Relaxed structures from a DFT study of these cases:
- bis(acetylacetonato)dicarbonylruthenium adsorbed on a full inhibitor layer of bis(dimethylamino)dimethylsilane (bound by SiMe2(NMe2)2 + H* → SiC4H12N* + C2H7N; 2.1 per nm²) on amorphous SiO2 with 4.1 OH per nm²
- the reaction [C4H12NSi]* + Ru(acac)2(CO)2 → [C4H12NSi]Ru(acac)2(CO)* + CO (Ru(acac)2(CO)2 = bis(acetylacetonato)dicarbonylruthenium) at a full inhibitor layer of bis(dimethylamino)dimethylsilane (bound by SiMe2(NMe2)2 + H* → SiC4H12N* + C2H7N; 2.1 per nm²) on amorphous SiO2 with 4.1 OH per nm²
- the reaction Ru(acac)2(CO)2 → Ru(acac)2(CO)* + CO (Ru(acac)2(CO)2 = bis(acetylacetonato)dicarbonylruthenium) at a full inhibitor layer of bis(dimethylamino)dimethylsilane (bound by SiMe2(NMe2)2 + H* → SiC4H12N* + C2H7N; 2.1 per nm²) on amorphous SiO2 with 4.1 OH per nm²
- the reaction O-H* + Ru(acac)2(CO)2 → O-Ru(acac)(CO)2* + Hacac (Ru(acac)2(CO)2 = bis(acetylacetonato)dicarbonylruthenium) at a full inhibitor layer of bis(dimethylamino)dimethylsilane (bound by SiMe2(NMe2)2 + H* → SiC4H12N* + C2H7N; 2.1 per nm²) on amorphous SiO2 with 4.1 OH per nm²
- bis(acetylacetonato)dicarbonylruthenium adsorbed on a full inhibitor layer of bis(dimethylamino)dimethylsilane (bound by SiMe2(NMe2)2 + H* → SiC4H12N* + C2H7N; 2.1 per nm²), less one molecule per cell, on amorphous SiO2 with 4.1 OH per nm²
- the reaction O-H* + Ru(acac)2(CO)2 → O-Ru(acac)(CO)2* + Hacac (Ru(acac)2(CO)2 = bis(acetylacetonato)dicarbonylruthenium) at a full inhibitor layer of bis(dimethylamino)dimethylsilane (bound by SiMe2(NMe2)2 + H* → SiC4H12N* + C2H7N; 2.1 per nm²), less one molecule per cell, on amorphous SiO2 with 4.1 OH per nm²
- the reaction [C4H12NSi]* + Ru(acac)2(CO)2 → [C4H12NSi]Ru(acac)2(CO)* + CO (Ru(acac)2(CO)2 = bis(acetylacetonato)dicarbonylruthenium) at a full inhibitor layer of bis(dimethylamino)dimethylsilane (bound by SiMe2(NMe2)2 + H* → SiC4H12N* + C2H7N; 2.1 per nm²), less one molecule per cell, on amorphous SiO2 with 4.1 OH per nm²
- the reaction Ru(acac)2(CO)2 → Ru(acac)2(CO)* + CO (Ru(acac)2(CO)2 = bis(acetylacetonato)dicarbonylruthenium) at a full inhibitor layer of bis(dimethylamino)dimethylsilane (bound by SiMe2(NMe2)2 + H* → SiC4H12N* + C2H7N; 2.1 per nm²), less one molecule per cell, on amorphous SiO2 with 4.1 OH per nm²

They can include metastable forms and reference structures, such as a clean host or a free molecule. Learned potentials proposed many of the starting structures, and made any amorphous part.

A slab (C19H51N3O64RuSi32), relaxed in r2SCAN+rVV10 with the first 34 atoms held:
170
Lattice="12.0481 0 0 -0.1842 12.0409 0 0 0 32.5" pbc="T T F"
H 6.495 8.504 6
H 1.397 2.37 6.221
H 5.891 4.253 6.189
H 11.44 11.547 6.236
O 0.269 11.591 6.618
O 0.771 2.226 6.933
O 8.161 3.645 7.092
H 10.633 4.226 7.212
Si 6.606 3.958 7.436
Si 6.571 8.685 7.449
Si 0.771 0.764 7.654
O 7.192 10.182 7.744
H 2.94 4.14 7.884
Si 9.444 3.98 8.027
O 5.941 2.668 8.148
O 7.549 7.546 8.092
O 5.076 8.57 8.086
O 2.237 0.405 8.21
O 6.488 5.182 8.481
O 9.145 0.083 8.704
O 11.695 0.874 8.784
O 9.067 5.368 8.81
O 3.884 10.753 8.875
O 9.703 2.679 8.951
Si 7.654 6.183 8.968
Si 7.948 10.878 9.001
Si 3.326 0.06 9.347
Si 10.2 1.178 9.301
Si 4.285 9.267 9.312
O 8.806 9.659 9.647
O 2.968 8.441 9.835
O 6.863 11.426 10.101
O 5.329 9.28 10.562
O 2.308 11.819 10.685
Si 3.019 4.307 9.337
O 3 5.9 9.499
O 4.474 1.165 9.663
Si 5.373 2.514 9.669
O 4.39 3.747 9.991
O 1.803 3.618 10.163
O 7.311 6.473 10.516
Si 2.831 7.034 10.609
O 6.571 2.624 10.779
O 10.352 1.083 10.902
Si 9.191 9.481 11.216
O 1.402 6.79 11.353
O 10.664 10.053 11.452
O 11.766 3.241 11.596
O 4.121 7.052 11.609
Si 1.334 3.327 11.688
O 9.013 7.971 11.744
Si 7.098 11.497 11.701
O 9.094 3.151 11.859
Si 4.971 8.415 11.923
O 7.984 0.853 12.034
Si 10.505 2.304 11.957
Si 7.622 2.423 12.005
Si 7.664 7.087 11.963
Si 2.021 0.323 12.128
O 8.148 10.344 12.109
O 2.039 1.953 12.207
O 0.304 11.921 12.31
O 6.41 7.981 12.519
O 1.726 4.578 12.676
Si 11.452 10.659 12.725
O 5.841 11.355 12.702
Si 1.177 6.11 12.828
O 4 9.289 12.866
O 7.937 5.938 13.039
O 0.416 9.453 13.112
O 2.754 11.652 13.255
O 10.779 1.775 13.45
O 7.098 2.782 13.482
O 11.745 6.045 13.51
H 9.343 3.921 13.703
H 4.964 5.413 13.706
O 1.929 7.205 13.786
O 10.388 11.21 13.841
Si 3.386 10.327 13.95
H 7.844 10.178 14.165
Si 1.149 8.572 14.255
Si 5.958 11.354 14.359
Si 10.3 0.654 14.526
O 9.319 4.332 14.576
Si 8.507 5.739 14.553
H 5.034 3.932 14.65
C 4.774 4.99 14.696
O 8.767 1.053 14.84
H 2.45 2.471 14.824
O 7.181 10.405 14.828
O 6.21 0.813 14.902
Si 7.382 1.94 14.888
H 3.701 5.075 14.889
O 9.632 6.892 14.852
O 2.292 9.54 14.858
O 4.569 10.768 14.938
Si 11.226 6.653 14.96
H 5.508 8.122 14.989
H 0.711 2.619 15.143
O -0.071 8.095 15.198
C 1.683 2.45 15.607
O 7.353 5.855 15.646
O 11.143 0.691 15.882
Si 5.729 5.917 15.988
C 5.331 7.727 15.991
O 7.207 2.951 16.09
H 3.811 1.026 16.188
N 1.716 1.172 16.297
H 1.886 3.299 16.281
O 11.621 5.8 16.267
H 4.297 7.943 16.266
H 11.8 10.043 16.553
H 5.993 8.293 16.651
H 1.454 10.35 16.838
Si 0.319 0.408 16.949
C 3.004 0.928 16.923
O 10.732 3.204 16.902
H 4.912 3.338 16.901
H 10.057 8.074 16.949
H 2.533 6.389 17.018
H 1.781 7.996 17.018
H 7.729 10.314 17.218
C 0.45 10.628 17.151
C 9.688 2.994 17.325
H 2.87 11.958 17.331
C 1.83 7.044 17.544
N 5.342 5.285 17.554
O 7.555 0.837 17.717
H 3.211 1.635 17.742
C 4.99 3.922 17.814
Si 0.167 6.225 17.761
H 6.108 10.611 17.788
Ru 8.005 2.815 17.92
C 10.12 8.145 18.032
C 7.154 10.582 18.107
H 0.932 3.921 18.159
H 0.323 10.318 18.19
C 8.162 4.63 18.262
H 10.403 9.175 18.287
H 4.05 3.854 18.38
H 9.113 7.971 18.427
H 5.75 3.404 18.464
H 2.255 7.248 18.531
O 8.338 5.704 18.62
H 5.619 7.115 18.554
N 11.046 7.18 18.589
C 7.558 11.944 18.57
C 11.851 0.98 18.655
H 11.78 2.054 18.793
C 0.486 4.698 18.783
C 5.278 6.1 18.751
H 10.889 0.527 18.92
H 7.283 9.826 18.879
H 4.251 6.151 19.136
H 11.627 4.294 19.233
H 0.54 0.599 19.369
H 5.908 5.685 19.55
H 1.196 4.916 19.585
C 8.263 0.086 19.854
O 8.453 2.468 19.902
C 11.094 7.281 20.033
C 8.565 1.318 20.443
H 11.423 8.28 20.36
H 11.777 6.548 20.461
H 10.099 7.105 20.466
H 8.215 11.243 20.461
H 10.143 1.614 21.822
C 9.081 1.353 21.851
H 8.967 0.398 22.357
H 8.571 2.137 22.41

A slab (C12H45N3O60Si32), relaxed in r2SCAN+rVV10 with the first 34 atoms held:
152
Lattice="12.0481 0 0 -0.1842 12.0409 0 0 0 27.5" pbc="T T F"
H 6.495 8.504 6
H 1.397 2.37 6.221
H 5.891 4.253 6.189
H 11.44 11.547 6.235
O 0.269 11.591 6.618
O 0.771 2.226 6.933
O 8.161 3.645 7.092
H 10.633 4.226 7.212
Si 6.606 3.958 7.436
Si 6.571 8.685 7.449
Si 0.771 0.764 7.654
O 7.192 10.182 7.743
H 2.94 4.14 7.884
Si 9.444 3.98 8.027
O 5.941 2.668 8.148
O 7.549 7.546 8.092
O 5.076 8.57 8.086
O 2.237 0.405 8.21
O 6.488 5.182 8.481
O 9.145 0.083 8.704
O 11.695 0.874 8.784
O 9.067 5.368 8.81
O 3.884 10.753 8.875
O 9.703 2.679 8.951
Si 7.654 6.183 8.968
Si 7.948 10.878 9
Si 3.326 0.06 9.347
Si 10.2 1.178 9.301
Si 4.285 9.267 9.312
O 8.806 9.659 9.647
O 2.968 8.441 9.835
O 6.863 11.426 10.101
O 5.329 9.28 10.562
O 2.308 11.819 10.685
Si 3.011 4.299 9.334
O 3.01 5.894 9.474
O 4.47 1.165 9.659
Si 5.363 2.515 9.666
O 4.381 3.747 9.988
O 1.803 3.611 10.171
O 7.302 6.464 10.515
Si 2.853 7.027 10.582
O 6.53 2.626 10.798
O 10.351 1.092 10.902
Si 9.184 9.468 11.216
O 1.414 6.811 11.3
O 10.677 9.989 11.457
O 11.727 3.273 11.562
O 4.133 7.039 11.591
Si 1.292 3.322 11.683
Si 7.097 11.5 11.705
O 9.047 3.166 11.761
O 9 7.96 11.75
Si 10.455 2.351 11.93
Si 4.978 8.403 11.921
O 7.965 0.866 12.034
Si 7.61 2.439 11.996
Si 7.664 7.061 11.963
Si 1.998 0.297 12.131
O 8.154 10.35 12.104
O 1.966 1.933 12.226
O 0.303 11.837 12.316
O 6.408 7.946 12.526
O 1.662 4.589 12.666
Si 11.43 10.599 12.747
O 5.848 11.362 12.723
Si 1.144 6.138 12.753
O 4.004 9.264 12.876
O 7.959 5.891 13.019
O 11.662 6.196 13.307
O 0.311 9.38 13.26
O 2.723 11.611 13.261
O 10.759 1.793 13.409
O 7.1 2.784 13.495
H 4.95 5.509 13.664
O 1.904 7.167 13.777
O 10.34 11.193 13.807
Si 3.369 10.29 13.96
Si 1.133 8.509 14.346
H 7.922 10.301 14.333
Si 10.291 0.651 14.449
Si 5.941 11.345 14.381
H 4.901 3.974 14.522
O 9.351 4.2 14.497
Si 8.557 5.622 14.498
C 4.722 5.046 14.627
O 8.741 0.958 14.768
Si 7.408 1.892 14.849
H 3.657 5.201 14.812
Si 11.231 6.578 14.851
O 9.631 6.801 14.878
O 2.298 9.482 14.886
O 7.128 10.367 14.874
O 4.545 10.763 14.941
O 6.212 0.804 14.95
H 10.145 4.148 15.045
H 5.884 8.136 15.143
O -0.009 7.913 15.345
H 2.065 3.526 15.481
O 7.377 5.56 15.584
O 11.169 0.735 15.789
O 11.599 5.345 15.821
H 0.629 2.617 15.982
Si 5.756 5.818 15.958
H 1.825 0.581 16.148
H 7.497 3.735 16.111
C 5.537 7.652 16.058
O 7.372 2.778 16.185
H 4.484 7.909 16.2
C 1.403 3.309 16.324
H 2.424 6.429 16.382
H 10.003 9.719 16.423
H 2.644 11.286 16.724
H 4.253 3.512 16.752
H 6.101 8.101 16.877
H 8.806 10.933 16.885
Si 0.619 4.847 16.991
C 1.775 11.906 16.958
H 1.993 2.795 17.085
C 9.78 10.51 17.143
N 0.594 11.067 17.095
Si 11.093 11.824 17.147
C 1.894 6.165 17.302
H 9.835 5.004 17.542
N 5.473 5.06 17.464
H 1.709 9.376 17.608
C 4.774 3.808 17.66
H 1.435 7.071 17.7
H 2.198 0.426 17.878
H 5.462 2.998 17.93
H 2.652 5.826 18.013
H -0.014 9.261 17.98
C 0.842 9.937 17.973
H 9.679 10.05 18.129
H 11.72 1.83 18.443
N 11.705 4.549 18.379
H 4.029 3.902 18.463
C 10.287 4.796 18.511
H 6.757 6.4 18.452
C 11.062 0.966 18.565
H 10.036 1.343 18.599
C 6.227 5.464 18.634
H 9.777 3.922 18.938
H 6.972 4.705 18.913
H 1.06 10.235 19.012
H 10.08 5.653 19.169
H 11.281 0.495 19.526
H 1.361 4.023 19.492
H 5.567 5.615 19.498
C 0.31 4.282 19.644
H 11.884 3.438 20.16
H 0.274 5.149 20.32

A slab (C24H59N3O66RuSi32), relaxed in r2SCAN+rVV10 with the first 34 atoms held:
185
Lattice="12.0481 0 0 -0.1842 12.0409 0 0 0 32.5" pbc="T T F"
H 6.495 8.504 6
H 1.397 2.37 6.221
H 5.891 4.253 6.189
H 11.44 11.547 6.236
O 0.269 11.591 6.618
O 0.771 2.226 6.933
O 8.161 3.645 7.092
H 10.633 4.226 7.212
Si 6.606 3.958 7.436
Si 6.571 8.685 7.449
Si 0.771 0.764 7.654
O 7.192 10.182 7.744
H 2.94 4.14 7.884
Si 9.444 3.98 8.027
O 5.941 2.668 8.148
O 7.549 7.546 8.092
O 5.076 8.57 8.086
O 2.237 0.405 8.21
O 6.488 5.182 8.481
O 9.145 0.083 8.704
O 11.695 0.874 8.784
O 9.067 5.368 8.81
O 3.884 10.753 8.875
O 9.703 2.679 8.951
Si 7.654 6.183 8.968
Si 7.948 10.878 9.001
Si 3.326 0.06 9.347
Si 10.2 1.178 9.301
Si 4.285 9.267 9.312
O 8.806 9.659 9.647
O 2.968 8.441 9.835
O 6.863 11.426 10.101
O 5.329 9.28 10.562
O 2.308 11.819 10.685
Si 3.019 4.295 9.333
O 3.036 5.891 9.459
O 4.476 1.159 9.659
Si 5.372 2.509 9.673
O 4.386 3.738 9.995
O 1.801 3.612 10.162
O 7.301 6.465 10.51
Si 2.841 7.02 10.566
O 6.533 2.605 10.824
O 10.338 1.087 10.906
O 1.377 6.782 11.229
Si 9.177 9.466 11.214
O 10.66 10.016 11.436
O 11.731 3.241 11.575
O 4.114 7.039 11.587
Si 1.295 3.32 11.677
Si 7.087 11.498 11.705
O 9.05 3.148 11.799
O 9.006 7.956 11.75
Si 4.979 8.39 11.913
Si 10.459 2.326 11.962
Si 7.613 2.425 12.029
Si 7.676 7.047 11.958
Si 1.997 0.306 12.128
O 7.968 0.849 12.082
O 8.122 10.325 12.1
O 1.992 1.942 12.222
O 0.287 11.883 12.305
O 6.41 7.92 12.518
O 1.651 4.603 12.641
Si 1.099 6.144 12.699
Si 11.402 10.646 12.722
O 5.824 11.382 12.709
O 4.024 9.273 12.86
O 7.988 5.851 12.98
H 5.215 5.468 13.241
O 0.299 9.444 13.236
O 11.632 6.167 13.288
O 2.714 11.608 13.257
O 10.757 1.78 13.451
O 7.109 2.776 13.538
O 1.862 7.214 13.668
O 10.276 11.218 13.754
Si 3.371 10.285 13.942
H 4.991 3.957 14.103
C 4.826 5.034 14.164
H 3.75 5.213 14.174
H 7.861 10.22 14.167
Si 1.106 8.534 14.295
Si 5.936 11.348 14.362
Si 10.291 0.638 14.499
O 9.338 4.164 14.541
Si 8.543 5.579 14.478
Si 11.21 6.561 14.841
O 2.31 9.453 14.845
O 7.161 10.393 14.807
O 8.775 1.048 14.899
Si 7.397 1.895 14.9
O 9.601 6.772 14.855
O 4.548 10.761 14.929
O 6.219 0.794 14.968
H 1.895 3.5 15.072
H 6.075 8.182 15.113
H 10.038 4.09 15.208
O -0.047 7.93 15.27
O 7.3 5.51 15.503
H 4.369 7.87 15.47
Si 5.638 5.797 15.647
H 0.442 2.726 15.71
H 2.528 6.377 15.702
O 11.206 0.552 15.816
C 5.394 7.625 15.758
O 11.6 5.395 15.867
H 10.182 9.463 15.875
H 1.811 0.537 15.951
C 1.336 3.285 15.987
H 3.992 3.556 16.034
H 7.272 3.818 16.094
O 7.214 2.847 16.23
H 1.956 2.642 16.605
H 2.801 11.409 16.578
C 2.11 6.252 16.698
H 8.994 10.509 16.679
Si 0.855 4.884 16.792
H 5.538 7.993 16.773
C 9.994 10.075 16.755
C 1.839 11.892 16.77
N 0.791 10.89 16.877
O 10.502 2.952 17.034
C 4.34 3.776 17.04
H 1.663 7.202 16.992
Si 11.206 11.447 17.008
N 5.107 5.005 17.061
H 6.865 9.991 17.078
H 4.913 2.921 17.397
H 2.936 6.052 17.376
H 2.093 9.357 17.458
C 9.549 2.57 17.577
H 9.994 9.424 17.632
H 2.148 0.444 17.695
H 3.458 3.884 17.684
C 9.165 6.962 17.717
O 8.125 7.391 17.659
O 7.62 0.357 17.831
C 1.172 9.838 17.803
H 0.391 9.076 17.857
C 6.639 10.212 18.121
Ru 7.925 2.315 18.326
C 6.502 11.689 18.339
N 0.471 4.706 18.448
C 5.252 5.553 18.396
H 5.889 6.436 18.382
H 5.745 9.673 18.428
H 0.758 2.643 18.561
C 11.102 0.082 18.712
H 0.101 6.763 18.661
H 7.486 9.854 18.713
H 4.274 5.846 18.815
H 1.358 10.213 18.824
H 10.049 0.277 18.91
H 11.665 0.986 18.936
O 8.035 4.266 18.997
C 5.587 0.098 19.085
H 5.696 4.82 19.071
C 0.444 3.474 19.191
O 6.078 2.409 19.25
C 0.139 5.854 19.262
H 11.245 11.349 19.416
H 4.689 11.385 19.389
C 5.325 1.41 19.479
H 3.428 2.359 19.589
H 11.485 3.247 19.575
H 11.199 5.729 19.727
O 8.516 1.536 20.062
H 1.122 3.523 20.056
H 0.872 6.005 20.068
H 7.367 6.447 20.111
C 4.058 1.727 20.221
C 8.305 4.526 20.211
H 9.115 6.502 20.302
H 3.499 0.834 20.495
C 8.209 5.974 20.612
C 8.789 2.229 21.094
H 4.295 2.307 21.115
C 8.694 3.614 21.206
H 8.106 6.081 21.69
H 10.211 0.952 22.017
H 8.918 4.034 22.177
C 9.25 1.409 22.265
H 8.544 0.597 22.441
H 9.36 2.005 23.167

A slab (C23H59N3O65RuSi32), relaxed in r2SCAN+rVV10 with the first 34 atoms held:
183
Lattice="12.0481 0 0 -0.1842 12.0409 0 0 0 32.5" pbc="T T F"
H 6.495 8.504 6
H 1.397 2.37 6.221
H 5.891 4.253 6.189
H 11.44 11.547 6.236
O 0.269 11.591 6.618
O 0.771 2.226 6.933
O 8.161 3.645 7.092
H 10.633 4.226 7.212
Si 6.606 3.958 7.436
Si 6.571 8.685 7.449
Si 0.771 0.764 7.654
O 7.192 10.182 7.744
H 2.94 4.14 7.884
Si 9.444 3.98 8.027
O 5.941 2.668 8.148
O 7.549 7.546 8.092
O 5.076 8.57 8.086
O 2.237 0.405 8.21
O 6.488 5.182 8.481
O 9.145 0.083 8.704
O 11.695 0.874 8.784
O 9.067 5.368 8.81
O 3.884 10.753 8.875
O 9.703 2.679 8.951
Si 7.654 6.183 8.968
Si 7.948 10.878 9.001
Si 3.326 0.06 9.347
Si 10.2 1.178 9.301
Si 4.285 9.267 9.312
O 8.806 9.659 9.647
O 2.968 8.441 9.835
O 6.863 11.426 10.101
O 5.329 9.28 10.562
O 2.308 11.819 10.685
Si 3.013 4.292 9.334
O 3.023 5.888 9.465
O 4.476 1.16 9.66
Si 5.369 2.51 9.671
O 4.382 3.738 9.994
O 1.797 3.603 10.161
O 7.313 6.457 10.516
Si 2.838 7.022 10.569
O 6.538 2.609 10.811
O 10.341 1.086 10.907
O 1.377 6.795 11.242
Si 9.183 9.467 11.212
O 10.672 10.009 11.421
O 11.735 3.235 11.594
O 4.116 7.038 11.584
Si 1.299 3.318 11.681
Si 7.09 11.496 11.704
O 9.056 3.143 11.805
O 9.014 7.959 11.75
Si 4.982 8.387 11.912
Si 10.463 2.316 11.972
Si 7.613 2.427 12.018
Si 7.686 7.048 11.964
Si 2.001 0.305 12.129
O 7.965 0.851 12.075
O 8.129 10.327 12.098
O 1.999 1.941 12.225
O 0.291 11.881 12.309
O 6.415 7.922 12.514
O 1.662 4.608 12.633
Si 1.105 6.146 12.71
Si 11.409 10.638 12.711
O 5.828 11.38 12.71
O 4.033 9.265 12.871
O 8.005 5.876 13.008
O 0.309 9.441 13.231
O 11.643 6.164 13.312
O 2.722 11.604 13.254
H 5.218 5.623 13.368
O 10.76 1.76 13.46
O 7.089 2.78 13.519
O 1.87 7.214 13.68
O 10.265 11.2 13.728
Si 3.376 10.284 13.945
H 4.963 4.106 14.202
H 7.861 10.22 14.183
C 4.823 5.185 14.286
H 3.753 5.389 14.307
Si 1.115 8.539 14.301
Si 5.935 11.353 14.364
Si 10.272 0.608 14.491
O 9.356 4.171 14.526
Si 8.568 5.591 14.504
O 7.163 10.409 14.82
O 8.756 1.039 14.87
Si 7.386 1.898 14.874
Si 11.235 6.568 14.867
O 9.627 6.771 14.905
O 2.315 9.461 14.853
O 4.55 10.763 14.934
O 6.207 0.8 14.969
H 2.103 3.654 14.976
H 5.942 8.205 15.009
H 10.052 4.059 15.191
O -0.034 7.947 15.281
H 0.612 2.841 15.454
O 7.332 5.504 15.531
O 11.145 0.47 15.829
C 1.487 3.371 15.832
Si 5.702 5.881 15.765
H 2.594 6.511 15.768
H 10.109 9.441 15.793
H 1.679 0.511 15.947
O 11.655 5.422 15.903
C 5.644 7.719 15.938
H 7.294 3.835 16.043
O 7.22 2.862 16.194
H 4.085 3.64 16.157
H 4.65 8.079 16.212
H 2.067 2.676 16.436
H 2.715 11.429 16.569
C 2.148 6.327 16.743
H 6.351 8.059 16.698
C 9.937 9.97 16.728
H 8.927 10.386 16.71
O 10.687 2.932 16.845
Si 0.956 4.897 16.751
C 1.742 11.883 16.771
N 0.727 10.85 16.906
H 1.638 7.242 17.047
Si 11.125 11.363 17.02
C 4.396 3.88 17.17
N 5.156 5.114 17.185
H 6.711 10.287 17.173
C 9.705 2.64 17.394
H 2.959 6.15 17.446
H 9.974 9.239 17.54
H 2.077 9.373 17.524
H 4.962 3.033 17.555
H 2.043 0.451 17.686
H 3.489 3.99 17.781
H 0.387 9.055 17.941
C 1.144 9.838 17.86
O 7.752 0.522 18.003
Ru 8.104 2.529 18.208
C 6.546 10.468 18.234
H 0.783 2.511 18.301
H 8.795 6.942 18.278
N 0.619 4.592 18.4
O 8.233 4.557 18.363
C 5.306 5.69 18.507
H 5.862 6.627 18.454
H 5.605 10.014 18.537
C 6.574 11.944 18.51
C 10.798 12.039 18.717
H 0.338 6.629 18.845
H 7.368 9.985 18.771
H 9.942 0.28 18.864
H 1.324 10.248 18.869
H 11.609 0.85 18.982
C 0.621 3.297 19.036
H 4.322 5.912 18.952
H 5.832 5.012 19.182
C 5.733 0.451 19.294
O 6.344 2.743 19.282
C 8.789 6.621 19.32
C 8.731 5.119 19.385
C 0.521 5.68 19.352
H 11.025 11.235 19.426
H 11.713 3.096 19.538
C 5.587 1.791 19.654
H 4.802 11.801 19.66
H 1.415 3.227 19.795
H 7.902 7.042 19.804
H 9.666 7.012 19.836
O 8.837 2.159 20.034
H 3.815 2.92 19.977
H 11.736 5.506 20.041
H 1.438 5.79 19.952
C 4.434 2.204 20.524
C 9.192 4.472 20.544
H 3.82 1.361 20.835
C 9.208 3.1 20.811
H 9.572 5.115 21.327
H 4.815 2.725 21.406
H 10.657 2.032 21.944
C 9.749 2.611 22.127
H 9.029 1.935 22.589
H 9.976 3.427 22.809

A slab (C12H45N3O60Si32), relaxed in r2SCAN+rVV10 with the first 34 atoms held:
152
Lattice="12.0481 0 0 -0.1842 12.0409 0 0 0 27.5" pbc="T T F"
H 6.495 8.504 6
H 1.397 2.37 6.221
H 5.891 4.253 6.189
H 11.44 11.547 6.235
O 0.269 11.591 6.618
O 0.771 2.226 6.933
O 8.161 3.645 7.092
H 10.633 4.226 7.212
Si 6.606 3.958 7.436
Si 6.571 8.685 7.449
Si 0.771 0.764 7.654
O 7.192 10.182 7.743
H 2.94 4.14 7.884
Si 9.444 3.98 8.027
O 5.941 2.668 8.148
O 7.549 7.546 8.092
O 5.076 8.57 8.086
O 2.237 0.405 8.21
O 6.488 5.182 8.481
O 9.145 0.083 8.704
O 11.695 0.874 8.784
O 9.067 5.368 8.81
O 3.884 10.753 8.875
O 9.703 2.679 8.951
Si 7.654 6.183 8.968
Si 7.948 10.878 9
Si 3.326 0.06 9.347
Si 10.2 1.178 9.301
Si 4.285 9.267 9.312
O 8.806 9.659 9.647
O 2.968 8.441 9.835
O 6.863 11.426 10.101
O 5.329 9.28 10.562
O 2.308 11.819 10.685
Si 3.012 4.297 9.333
O 3.033 5.893 9.463
O 4.474 1.16 9.66
Si 5.364 2.512 9.663
O 4.377 3.736 9.994
O 1.795 3.617 10.165
O 7.313 6.458 10.521
Si 2.86 7.022 10.574
O 6.545 2.621 10.778
O 10.349 1.103 10.905
Si 9.187 9.473 11.215
O 1.417 6.793 11.276
O 10.667 10.026 11.454
O 11.735 3.263 11.589
O 4.136 7.032 11.591
Si 1.301 3.324 11.685
O 9.01 7.965 11.742
Si 7.096 11.491 11.704
O 9.045 3.164 11.81
Si 4.979 8.398 11.917
O 7.967 0.856 12.03
Si 10.457 2.347 11.953
Si 7.605 2.428 11.991
Si 7.674 7.067 11.968
Si 2.001 0.304 12.129
O 8.147 10.34 12.11
O 1.987 1.938 12.221
O 0.303 11.86 12.327
O 6.412 7.953 12.523
O 1.694 4.588 12.659
Si 1.155 6.132 12.738
Si 11.423 10.622 12.749
O 5.845 11.346 12.721
O 3.991 9.265 12.855
O 7.989 5.925 13.047
O 0.304 9.393 13.238
O 11.675 6.181 13.281
O 2.73 11.621 13.259
O 10.741 1.791 13.438
O 7.025 2.741 13.47
O 1.914 7.182 13.739
O 10.337 11.211 13.818
Si 3.353 10.282 13.943
H 5.03 4.618 14.249
Si 1.128 8.511 14.317
H 7.846 10.176 14.281
Si 5.919 11.309 14.374
Si 10.252 0.657 14.475
Si 8.499 5.774 14.583
O 8.695 0.978 14.772
Si 7.336 1.86 14.826
O 9.15 4.318 14.813
Si 11.273 6.549 14.838
H 4.395 7.1 14.825
H 4.417 3.115 14.945
O 9.689 6.857 14.86
O 2.277 9.495 14.869
O 7.111 10.346 14.881
O 4.529 10.725 14.939
O 6.152 0.769 14.952
C 4.509 4.194 15.109
H 3.498 4.62 15.148
O 0.009 7.917 15.323
H 8.695 3.799 15.505
O 7.29 6.075 15.589
H 5.369 8.304 15.675
O 11.775 5.367 15.787
C 4.804 7.377 15.799
O 11.058 0.716 15.863
H 1.592 0.815 16.051
O 7.357 2.827 16.114
H 10.245 9.529 16.137
H 6.574 3.488 16.207
N 5.263 4.45 16.346
Si 5.928 6.08 16.487
H 3.963 7.589 16.462
H 2.605 11.62 16.473
H 8.904 10.546 16.681
C 1.892 0.101 16.818
H 1.592 3.263 16.798
C 9.919 10.215 16.919
H -0.037 2.655 17.007
H 2.289 6.162 17.108
N 0.644 11.184 17.062
Si 11.044 11.68 17.116
H 4.454 2.771 17.309
C 0.699 3.343 17.424
Si 0.11 5.093 17.376
C 4.597 3.839 17.5
H 1.923 9.588 17.518
H 2.173 0.668 17.722
H 3.614 4.28 17.702
H 8.955 4.465 17.773
C 1.477 6.27 17.833
H 9.482 6.904 17.808
H 1.169 7.314 17.807
H 9.854 9.652 17.854
C 1.067 10.119 17.95
H 0.259 9.399 18.088
C 6.358 6.402 18.26
H 6.879 7.36 18.331
H 0.967 3.014 18.43
H 10.176 3.325 18.352
H 5.216 3.941 18.391
N 10.796 5.334 18.392
C 9.763 4.321 18.505
H 11.04 7.421 18.471
H 9.72 0.891 18.629
C 10.253 6.671 18.559
C 10.747 0.517 18.689
H 7.015 5.637 18.678
H 1.876 6.053 18.826
H 11.4 1.356 18.928
H 5.463 6.465 18.884
H 1.371 10.487 18.944
H 9.311 4.347 19.505
H 9.794 6.78 19.549
H 10.605 11.857 19.528
